Relaxed structures from a DFT study of the gas-phase reaction MoH2Cp2 + Si(OH)(NH2)3 → MoH(OSi(NH2)3)Cp2 + H2; second reactant: a molecular model of a silanol on nitride, surface modeled: silicon nitride

They can include metastable forms and fragments. Learned potentials proposed many of the starting structures.

A free molecule (10 C, 17 H, 1 Mo, 3 N, 1 O and 1 Si atoms, singlet), relaxed in ωB97X-D3(BJ):
33
pbc="F F F"
Mo -0.695 0.533 0.267
C -0.653 1.276 -1.918
H 0.27 1.498 -2.447
C -1.34 0.04 -1.948
H -0.969 -0.868 -2.419
C -2.485 0.117 -1.124
H -3.211 -0.676 -0.956
C -2.527 1.458 -0.599
H -3.332 1.872 0.002
C -1.39 2.178 -1.082
H -1.158 3.228 -0.912
C -0.114 -0.346 2.381
H 0.359 -1.323 2.441
C -1.505 -0.129 2.331
H -2.28 -0.88 2.467
C -1.695 1.283 2.113
H -2.654 1.795 2.11
C -0.415 1.909 2.001
H -0.213 2.973 1.895
C 0.568 0.874 2.156
H 1.649 0.988 2.11
H 0.821 1.057 -0.138
N 2.76 -1.35 0.674
H 2.548 -1.832 1.535
H 3.746 -1.438 0.471
Si 1.665 -1.557 -0.664
N 2.402 -0.58 -1.879
H 2.668 0.372 -1.687
H 2.166 -0.726 -2.847
N 1.572 -3.112 -1.421
H 0.861 -3.747 -1.092
H 2.413 -3.605 -1.678
O 0.167 -1.286 -0.144

The reactants' complex (10 C, 19 H, 1 Mo, 3 N, 1 O and 1 Si atoms, singlet), relaxed in ωB97X-D3(BJ):
35
pbc="F F F"
Mo -0.085 1.621 -0.021
C -0.648 3.311 -1.416
H -0.902 4.315 -1.083
C -1.548 2.207 -1.593
H -2.62 2.228 -1.409
C -0.812 1.087 -2.101
H -1.203 0.108 -2.372
C 0.54 1.513 -2.248
H 1.36 0.896 -2.611
C 0.64 2.867 -1.83
H 1.551 3.462 -1.824
C 0.074 0.288 1.868
H 0.834 -0.487 1.971
C 0.195 1.644 2.273
H 1.06 2.082 2.767
C -1 2.336 1.92
H -1.227 3.377 2.14
C -1.866 1.379 1.294
H -2.877 1.574 0.942
C -1.199 0.111 1.253
H -1.595 -0.827 0.867
H 1.299 2.465 0.38
H 1.197 0.552 -0.189
N 1.987 -2.489 0.862
H 2.397 -3.09 1.562
H 2.697 -1.944 0.396
Si 0.649 -3.068 -0.065
N -0.473 -3.533 1.141
H -0.571 -3.018 2
H -1.3 -4.059 0.906
N 0.774 -4.428 -1.097
H 0.964 -5.347 -0.734
H 1.087 -4.316 -2.047
O 0.281 -1.864 -1.121
H 0.338 -0.953 -0.78
